Relaxed point defects in GaAlP2 (P-4m2)

Each is one defect in a periodic cell, named by the atoms that it adds and removes. Nearby atoms may have rearranged, and its site needn't be the most stable one. Unless it was free, the lattice is the bulk crystal's, which may come from another functional.

One interstitial Fe atom (Al12FeGa12P24, charge +2, atomic moments summing to 3.5 μB), relaxed in r2SCAN:
49
Lattice="-3.8667 -7.7333 -5.4636 3.8667 -7.7333 5.4636 -7.7333 3.8667 5.4636" pbc="T T T"
Al -1.944 -9.662 -2.731
Al -5.831 -5.811 -2.68
Al -1.928 -5.802 -2.624
P -1.952 -11.601 -1.384
P -1.927 -7.756 -1.352
P -5.794 -7.749 -1.364
P -5.767 -3.859 -1.371
P -1.93 -3.846 -1.35
Ga -0.075 -11.529 -0.002
Ga -3.867 -7.731 -0.002
Ga 0.003 -7.721 0.011
Ga -7.658 -3.941 -0.002
Ga -3.854 -3.865 0.024
Ga 0.003 -3.872 0.01
Ga -0.076 -0.068 0.004
P 0.008 -13.532 1.38
P -3.841 -9.668 1.354
P 0.001 -9.651 1.38
P -7.746 -5.828 1.373
P -3.85 -5.81 1.362
P -0.001 -5.797 1.365
P -7.731 -1.939 1.378
P -3.886 -1.934 1.379
P -0.011 -1.948 1.382
Al -5.803 -9.664 2.615
Al -1.933 -9.661 2.737
Al 1.929 -9.667 2.741
Al -5.789 -5.768 2.676
Al -1.925 -5.791 2.73
Al 1.924 -5.795 2.721
Al -1.949 -1.942 2.739
Al -5.768 -1.936 2.789
P -5.796 -11.594 4.089
P -5.794 -7.739 4.094
P -1.908 -7.729 4.086
P 1.911 -7.724 4.083
P -5.808 -3.895 4.104
P -1.935 -3.87 4.093
P -5.809 0.025 4.1
Ga -3.86 -3.861 5.446
Ga -3.865 -0.004 5.446
Fe -5.802 -9.67 5.461
Ga -3.787 -7.666 5.467
Ga 0.001 -7.741 5.479
Ga -0.01 -3.864 5.454
P -3.877 -5.773 6.838
P 0.027 -5.792 6.821
P -3.895 -1.932 6.808
Al -1.919 -5.832 8.142

One interstitial Fe atom (Al12FeGa12P24, charge +4), loosely relaxed in r2SCAN:
49
Lattice="-3.8667 -7.7333 -5.4636 3.8667 -7.7333 5.4636 -7.7333 3.8667 5.4636" pbc="T T T"
Fe -3.911 -7.735 -2.819
Al -5.89 -5.718 -2.734
P -1.95 -11.639 -1.362
P -5.681 -7.736 -1.418
P -2.08 -7.745 -1.431
P -5.794 -3.856 -1.335
P -1.952 -3.825 -1.341
Ga -3.876 -3.881 0.023
Ga -7.727 -3.847 0.009
Ga -3.838 -7.745 0.188
P -7.68 -5.792 1.35
P -3.877 -1.923 1.347
P 0.011 -13.588 1.417
P -3.867 -9.715 1.4
P -0.036 -9.679 1.394
P -3.862 -5.78 1.413
P -0.028 -5.791 1.382
P -7.712 -1.929 1.37
P 0.026 -1.86 1.394
Al -5.804 -9.665 2.733
Al -9.578 -5.881 2.719
Al -2.012 -2.011 2.728
Al -9.586 -1.858 2.735
Al -5.791 -1.94 2.72
Al -1.955 -9.663 2.769
Al -5.79 -5.82 2.76
Al -1.944 -5.816 2.768
P -5.762 -11.602 4.082
P -5.773 -7.761 4.115
P -1.938 -7.74 4.11
P 1.903 -7.728 4.074
P -5.807 -3.866 4.076
P -1.941 -3.881 4.109
P -5.768 0.024 4.067
Ga -7.727 -7.61 5.357
Ga -7.718 -0.106 5.369
Ga -3.847 -7.726 5.479
Ga -0.015 -7.732 5.452
Ga -7.624 -3.871 5.516
Ga -3.874 -3.889 5.464
Ga -0.018 -3.867 5.461
Ga -3.946 -0.012 5.536
P -3.871 -5.8 6.825
P -0.014 -5.805 6.803
P -3.842 -1.957 6.813
Al -5.784 -5.788 8.169
Al -1.94 -5.782 8.158
Al -5.783 -1.942 8.159
Ga -3.86 -3.853 10.752

One interstitial Fe atom (Al12FeGa12P24, charge +1, atomic moments summing to 2.8 μB), relaxed in r2SCAN:
49
Lattice="-3.8667 -7.7333 -5.4636 3.8667 -7.7333 5.4636 -7.7333 3.8667 5.4636" pbc="T T T"
Al -1.936 -9.664 -2.725
Al -5.817 -5.802 -2.716
Al -1.915 -5.804 -2.636
P -1.947 -11.599 -1.374
P -5.793 -7.733 -1.368
P -5.783 -3.862 -1.371
P -1.931 -7.755 -1.345
P -1.932 -3.85 -1.349
Ga -3.875 -11.588 0.001
Ga -0.036 -11.519 -0.017
Ga -3.869 -7.737 0.01
Ga 0.007 -7.725 0.011
Ga -7.707 -3.931 -0.018
Ga -3.86 -3.86 0.014
Ga 0.006 -3.875 0.009
Ga -0.042 -0.08 -0.015
P 0.018 -13.537 1.365
P -3.867 -9.665 1.377
P 0 -9.65 1.387
P -7.744 -5.817 1.372
P -3.855 -5.8 1.362
P 0.004 -5.8 1.374
P -0.001 -1.952 1.383
P -7.743 -1.937 1.391
P -3.854 -1.928 1.367
Al -5.807 -9.671 2.709
Al -1.941 -9.663 2.738
Al 1.934 -9.671 2.739
Al -5.791 -5.767 2.688
Al -1.929 -5.793 2.734
Al -5.763 -1.939 2.741
Al -1.934 -1.935 2.744
P -5.807 -11.647 4.073
P -5.803 -7.69 4.08
P -1.926 -7.731 4.089
P 1.92 -7.733 4.084
P -5.804 -3.873 4.095
P -1.935 -3.867 4.097
P -5.806 0 4.089
Fe -5.81 -9.669 5.457
Ga -3.836 -7.679 5.453
Ga 0 -7.735 5.466
Ga -3.865 -3.858 5.458
Ga -3.867 -0.005 5.453
P -3.874 -5.785 6.834
P 0.015 -5.795 6.816
P -3.874 -1.93 6.828
Al -1.921 -5.837 8.151
Al -5.798 -1.93 8.194

One interstitial Fe atom (Al12FeGa12P24, charge +3, atomic moments summing to 4.1 μB), relaxed in r2SCAN:
49
Lattice="-3.8667 -7.7333 -5.4636 3.8667 -7.7333 5.4636 -7.7333 3.8667 5.4636" pbc="T T T"
Al -1.943 -9.657 -2.726
Al -5.852 -5.815 -2.691
Al -1.93 -5.802 -2.599
P -1.958 -11.6 -1.389
P -5.789 -7.745 -1.374
P -5.757 -3.864 -1.381
P -1.927 -7.757 -1.345
P -1.93 -3.847 -1.34
Ga -0.099 -11.493 -0.002
Ga -3.87 -7.73 -0.005
Ga 0 -7.71 0.016
Ga -7.635 -3.967 -0.006
Ga -3.855 -3.877 0.03
Ga 0.002 -3.88 0.017
Ga -0.096 -0.1 0.004
P -3.84 -9.67 1.343
P 0.023 -13.525 1.356
P 0 -9.637 1.39
P -7.743 -5.838 1.38
P -3.853 -5.82 1.369
P -0.001 -5.797 1.374
P -0.008 -1.958 1.39
P -7.75 -1.94 1.357
P -3.873 -1.934 1.363
Al -5.795 -9.664 2.594
Al -1.942 -9.661 2.733
Al 1.926 -9.672 2.749
Al -1.926 -5.787 2.73
Al -5.786 -5.744 2.681
Al -1.949 -1.944 2.741
Al -5.735 -1.938 2.779
P -5.799 -11.579 4.107
P -5.798 -7.751 4.113
P -1.906 -7.73 4.082
P 1.91 -7.721 4.08
P -5.814 -3.882 4.111
P -1.941 -3.87 4.092
P -5.814 0.012 4.103
Ga -3.857 -3.858 5.445
Ga -0.018 -3.862 5.444
Ga -3.858 -0.009 5.437
Fe -5.807 -9.666 5.462
Ga 0 -7.74 5.475
Ga -3.764 -7.643 5.469
P 0.019 -5.787 6.812
P -3.892 -1.931 6.809
P -3.876 -5.766 6.854
Al -1.914 -5.855 8.145
Al -5.807 -1.927 8.182
